Relaxed structures: amorphous Fe81B14C5

A learned potential made each cell by melting and quenching, and DFT then relaxed it at 0 K.

A cell of the glass, with its volume free (14 B, 5 C and 81 Fe atoms), relaxed in r2SCAN:
100
Lattice="10.2232 0 0 0 10.2232 0 0 0 10.2232" pbc="T T T"
Fe 2.384 2.889 0.031
Fe 0.997 6.972 0.028
Fe 0.282 1.546 0.212
Fe 0.948 9.344 0.227
Fe 8.876 3.484 0.33
C 5.039 0.677 0.356
B 5.292 4.535 0.411
Fe 3.217 5.002 0.71
Fe 3.247 7.848 0.721
Fe 8.795 10.126 0.695
Fe 6.846 1.304 0.826
Fe 4.611 2.481 0.908
Fe 7.065 7.978 1.083
Fe 9.167 5.78 1.391
Fe 6.864 3.99 1.602
C 5.078 8.157 1.562
B 1.009 5.775 1.674
Fe 5.219 6.229 1.76
B 2.452 9.599 1.801
Fe 9.356 8.089 1.944
Fe 4.559 10.052 1.939
Fe 2.08 1.454 2.092
B 2.872 3.402 2.106
Fe 0.736 3.681 2.079
B 7.263 6.038 2.143
Fe 8.856 1.906 2.261
Fe 1.355 7.872 2.357
Fe 0.28 -0.001 2.669
Fe 4.65 4.207 2.673
Fe 7.635 9.759 2.831
Fe 2.625 5.735 2.891
Fe 3.751 8 3.051
Fe 6.534 2.196 3.187
Fe 8.632 4.247 3.243
Fe 4.106 1.981 3.316
Fe 6.079 7.697 3.453
Fe 0.289 5.853 3.705
Fe 8.3 6.913 3.812
Fe 6.504 5.123 3.931
Fe 2.792 10.05 3.939
Fe 5.483 0.012 4.108
Fe 2.409 3.671 4.216
Fe 0.017 2.739 4.271
Fe 9.636 8.823 4.465
Fe 8.482 0.908 4.586
Fe 1.897 7.824 4.624
Fe 4.076 5.939 4.698
C 1.987 5.72 4.844
Fe 4.939 3.754 5.046
B 5.582 1.799 5.129
Fe 0.867 0.612 5.206
Fe 7.053 9.02 5.304
Fe 7.389 3.152 5.441
Fe 4.427 8.232 5.411
Fe 3.32 1.722 5.462
Fe 8.674 5.213 5.693
Fe 6.442 6.639 5.814
B 8.326 7.564 5.806
Fe 0.764 4.54 6.029
Fe 10.206 7.083 5.996
B 1.419 2.508 6.068
B 0.791 8.988 6.146
Fe 4.891 0.204 6.41
Fe 9.455 2.181 6.516
Fe 2.332 6.672 6.573
Fe 7.151 0.863 6.739
Fe 3.023 3.962 6.659
Fe 2.688 9.506 6.666
Fe 9.056 9.513 6.893
Fe 5.34 2.625 7.052
Fe 4.503 5.959 7.147
Fe 6.614 4.667 7.37
C 7.496 2.716 7.469
Fe 5.633 8.466 7.586
Fe 8.264 6.752 7.731
Fe 0.772 0.5 7.815
Fe 3.176 1.615 7.868
Fe 8.877 4.09 8.05
Fe 0.29 5.886 7.997
B 6.286 6.541 8.01
Fe 0.989 3.109 8.138
Fe 0.726 8.281 8.127
B 4.076 9.829 8.251
Fe 3.116 8.002 8.58
Fe 2.542 5.55 8.674
Fe 5.51 1.003 8.789
Fe 8.606 1.534 8.785
Fe 4.296 3.859 8.887
Fe 7.461 9.601 8.913
B 9.582 9.782 9.014
C 1.734 1.517 9.129
B 6.795 7.658 9.226
Fe 6.658 3.174 9.362
B 9.204 5.617 9.547
Fe 4.908 6.432 9.523
Fe 8.987 7.82 9.703
Fe 7.187 5.646 9.957
Fe 5.244 9.035 9.967
Fe 3.094 0.346 10.076
Fe 0.704 4.598 10.075

A cell of the glass, with its volume free (14 B, 5 C and 81 Fe atoms), relaxed in r2SCAN:
100
Lattice="10.2257 0 0 0 10.2257 0 0 0 10.2257" pbc="T T T"
C 3.299 0.79 0.043
Fe 0.653 3.079 0.025
Fe 5.197 0.451 0.139
Fe 2.989 8.988 0.077
Fe 8.632 4.036 0.343
B 0.241 5.138 0.322
Fe 2.36 5.296 0.265
Fe 7.392 9.923 0.625
Fe 2.942 2.723 0.793
Fe 0.98 7.102 1.167
Fe 5.237 2.771 1.338
Fe 4.478 6.722 1.277
Fe 7.198 7.597 1.252
Fe 1.019 0.488 1.385
Fe 6.511 4.878 1.403
Fe 7.416 1.953 1.665
Fe 9.4 8.661 1.754
C 5.882 0.594 1.878
Fe 5.095 8.939 1.946
B 8.974 0.51 2.003
Fe 3.604 0.644 2.108
Fe 9.792 2.39 2.075
Fe 0.99 4.638 2.101
Fe 8.815 5.963 2.14
B 8.228 3.76 2.329
B 2.448 6.193 2.39
Fe 2.449 8.528 2.473
Fe 4.14 4.755 2.649
Fe 1.738 2.487 2.925
B 3.82 2.615 2.916
Fe 7.24 9.801 3.021
C 2.009 0.174 3.148
Fe 6.192 7.093 3.276
Fe 5.528 1.469 3.562
Fe 6.695 3.832 3.614
Fe 0.078 0.198 3.722
Fe 0.563 6.921 3.713
Fe 9.63 4.17 3.804
Fe 8.246 1.788 3.857
Fe 3.633 7.027 3.915
Fe 8.463 7.955 4.001
Fe 1.99 4.905 4.207
B 5.485 5.379 4.327
Fe 4.775 9.195 4.443
Fe 3.065 1.284 4.51
Fe 4.53 3.386 4.716
Fe 7.939 5.694 4.687
C 6.699 8.607 4.659
Fe 2.127 9.198 4.816
Fe 0.475 2.366 5.022
B 6.482 2.432 5.16
Fe 6.764 0.229 5.38
B 9.421 6.878 5.643
Fe 10.188 8.799 5.617
Fe 3.926 5.502 5.696
Fe 5.966 7.01 5.679
Fe 8.4 3.273 5.802
Fe 8.885 0.785 5.968
B 0.7 0.445 6.057
C 3.438 2.586 6.054
Fe 10.079 4.913 6.078
Fe 1.486 6.631 6.06
Fe 6.307 4.511 6.152
B 3.565 9.887 6.176
Fe 4.851 1.27 6.261
Fe 2.005 3.864 6.336
Fe 3.517 7.781 6.344
Fe 7.941 8.448 6.404
Fe 2.343 1.263 6.868
Fe 5.37 8.953 7.04
Fe 6.689 2.257 7.23
Fe 4.378 3.743 7.31
Fe 7.98 6.009 7.287
Fe 1.739 9.14 7.436
Fe 0.256 2.348 7.537
Fe 9.951 7.429 7.661
Fe 2.951 5.604 7.944
Fe 5.19 6.317 7.892
B 6.742 7.65 7.929
Fe 9.747 10.055 7.896
B 8.535 1.591 7.972
Fe 7.033 0.065 8.155
Fe 8.649 3.712 8.21
Fe 0.529 5.009 8.419
B 3.706 7.995 8.386
Fe 3.897 10.159 8.351
Fe 2.416 3.351 8.68
Fe 6.384 4.185 8.697
Fe 4.622 2.198 8.979
Fe 1.706 7.247 8.96
Fe 8.235 8.445 9.098
Fe 1.669 0.956 9.25
Fe 7.105 2.107 9.579
Fe 7.014 6.21 9.598
B 3.774 6.75 9.568
Fe 5.5 8.347 9.592
Fe 0.373 8.976 9.842
Fe 4.507 4.662 9.918
Fe 9.354 6.627 9.935
Fe 9.303 1.127 10.014

A cell of the glass, with its volume free (14 B, 5 C and 81 Fe atoms), relaxed in r2SCAN:
100
Lattice="10.2102 0 0 0 10.2102 0 0 0 10.2102" pbc="T T T"
B 6.514 1.829 0.261
Fe 5.3 3.587 0.254
Fe 0.967 8.461 0.315
B 0.198 6.522 0.527
Fe 9.357 10.131 0.631
Fe 2.128 0.542 0.791
Fe 4.499 8.973 0.779
B 8.185 1.673 1.036
B 3.89 6.89 1.125
Fe 8.679 7.631 1.178
Fe 0.195 2.248 1.335
Fe 2.77 3.183 1.307
Fe 6.831 0.04 1.359
Fe 4.599 1.346 1.408
Fe 7.208 5.08 1.371
Fe 2 5.932 1.451
Fe 6.223 7.484 1.671
Fe 9.695 5.031 1.941
Fe 4.606 5.083 1.891
B 8.599 3.226 1.99
C 1.195 4.081 1.975
Fe 2.57 8.321 1.958
Fe 6.605 2.625 2.229
B 3.454 10.178 2.355
Fe 0.423 10.015 2.612
Fe 0.394 7.354 2.672
C 6.092 5.998 2.843
Fe 8.655 1.32 3.009
Fe 7.993 8.926 3.131
Fe 5.164 9.235 3.064
Fe 2.356 1.616 3.166
Fe 4.376 2.994 3.177
Fe 3.919 6.861 3.33
B 6.664 0.49 3.394
Fe 8.054 6.417 3.352
Fe 0.287 3.104 3.5
Fe 2.217 4.729 3.641
Fe 8.31 4.039 3.957
Fe 2.446 9.502 4.015
Fe 5.967 4.641 4.109
Fe 6.036 7.264 4.339
Fe 4.557 0.902 4.467
C 4.051 4.233 4.534
Fe 6.796 2.103 4.605
Fe 10.001 5.866 4.627
Fe 10.204 8.745 4.652
Fe 1.914 7.263 4.77
Fe 0.548 1.076 4.88
B 8.951 2.286 4.924
Fe 8.47 0.205 5.036
Fe 6.359 9.527 5.178
B 2.595 0.946 5.326
Fe 2.615 3.024 5.352
Fe 4.148 8.398 5.447
Fe 8.158 7.674 5.49
Fe 0.145 3.552 5.817
Fe 3.798 5.617 5.768
Fe 5.118 3.218 5.914
Fe 6.546 5.672 6.152
C 6.176 7.777 6.273
Fe 7.737 3.556 6.35
Fe 1.407 5.488 6.387
Fe 1.856 9.529 6.431
B 10.032 9.955 6.4
Fe 6.502 1.146 6.772
Fe 0.114 7.749 6.802
Fe 3.933 1.377 7.041
Fe 9.154 1.575 6.966
Fe 9.068 5.66 6.958
Fe 1.448 1.577 7.106
Fe 2.639 7.512 7.126
Fe 5.393 9.287 7.346
Fe 8.102 9.446 7.324
Fe 4.884 6.957 7.644
Fe 2.187 3.791 7.84
B 3.037 5.737 7.902
Fe 7.314 7.218 7.926
Fe 4.628 4.383 7.957
Fe 9.814 3.705 8.132
C 8.03 2.756 8.152
Fe 0.14 9.978 8.445
Fe 6.095 2.611 8.49
B 1.325 8.315 8.473
Fe 6.939 4.934 8.584
Fe 1.081 6.171 8.762
Fe 2.803 9.884 8.757
B 4.679 8.594 9.044
Fe 7.956 0.933 9.131
Fe 9.331 7.843 9.086
Fe 5.223 0.531 9.319
Fe 3.366 2.269 9.271
Fe 0.793 1.859 9.352
Fe 3.004 7.454 9.541
Fe 8.96 5.574 9.655
Fe 6.823 8.799 9.66
Fe 3.316 5.018 9.897
Fe 5.334 6.413 9.869
B 7.34 6.746 10.048
Fe 8.153 3.345 10.105
Fe 0.844 4.224 10.172

A cell of the glass, with its volume free (14 B, 5 C and 81 Fe atoms), relaxed in r2SCAN:
100
Lattice="10.2324 0 0 0 10.2324 0 0 0 10.2324" pbc="T T T"
Fe 2.673 4.954 0.008
Fe 0.215 2.072 0.056
Fe 4.659 7.032 0.052
Fe 2.612 2.563 0.319
Fe 2.321 7.983 0.432
Fe 3.284 0.196 0.839
B 1.195 6.164 0.815
B 6.901 3.309 0.953
C 4.191 5.373 1.056
Fe 0.723 9.777 1.056
B 7.325 5.025 1.205
Fe 9.316 5.754 1.197
Fe 6.388 8.397 1.218
B 7.238 0.065 1.298
Fe 5.057 2.259 1.251
Fe 9.012 3.392 1.634
Fe 8.875 8.642 1.678
Fe 9.105 0.883 1.786
Fe 5.649 6.033 2.098
Fe 2.881 6.301 2.14
Fe 1.134 4.418 2.192
Fe 4.147 8.231 2.152
Fe 3.709 3.946 2.337
Fe 1.32 1.808 2.385
Fe 5.198 0.08 2.531
Fe 7.056 1.835 2.541
B 3.515 1.564 2.605
Fe 7.77 6.787 2.582
Fe 0.68 7.46 2.558
Fe 2.333 9.806 2.96
Fe 7.309 4.232 3.221
Fe 7.543 9.586 3.297
Fe 10.162 10.023 3.61
Fe 9.607 5.391 3.689
B 8.448 1.049 3.793
Fe 5.089 2.412 3.818
Fe 9.67 2.643 3.857
Fe 5.953 7.973 3.951
Fe 2.581 2.921 4.179
Fe 4.37 6.004 4.206
C 4.277 4.078 4.287
Fe 1.873 5.909 4.342
Fe 8.981 8.006 4.391
Fe 3.677 8.362 4.495
Fe 3.653 0.625 4.722
Fe 1.289 8.441 4.824
Fe 6.069 0.267 4.905
Fe 7.338 6.25 4.909
Fe 7.329 2.358 5.041
Fe 1.257 1.094 5.2
Fe 0.818 4.059 5.377
Fe 5.951 4.296 5.391
Fe 8.547 4.336 5.547
Fe 8.453 0.437 5.727
Fe 10.204 6.577 5.968
Fe 3.427 4.44 6.059
Fe 7.33 8.478 6.105
Fe 2.795 7.049 6.337
B 2.119 2.707 6.359
Fe 5.287 6.716 6.44
Fe 5.16 1.994 6.455
Fe 9.864 2.366 6.498
Fe 4.859 9.224 6.496
Fe 2.468 9.553 6.646
Fe 10.221 9.599 6.564
B 3.075 1.305 6.691
B 1.595 5.401 6.73
B 1.079 7.976 7.093
Fe 7.647 2.958 7.433
Fe 7.529 5.946 7.47
Fe 9.698 4.831 7.56
C 8.249 9.432 7.558
Fe 6.696 0.471 7.658
Fe 5.62 4.401 7.702
Fe 1.35 1.402 7.971
Fe 1.538 3.812 8.037
Fe 9.223 7.762 7.952
Fe 9.199 0.809 8.247
Fe 3.661 2.903 8.241
Fe 3.568 5.603 8.185
Fe 3.688 8.136 8.448
C 5.138 9.56 8.361
B 9.708 2.926 8.536
Fe 6.438 8.204 8.454
Fe 3.593 0.464 8.56
B 5.638 6.299 8.604
Fe 1.238 6.492 8.563
Fe 1.221 9.174 8.825
Fe 5.898 2.452 9.099
B 9.178 6.015 9.167
Fe 8.083 4.177 9.559
Fe 8.166 9.398 9.735
B 1.709 0.675 9.834
C 4.309 1.665 9.845
Fe 0.326 4.486 9.927
Fe 5.664 0.056 10.078
Fe 7.833 1.677 10.123
Fe 7.389 6.685 10.074
Fe 5.618 4.72 10.153
Fe 10.089 7.611 10.22
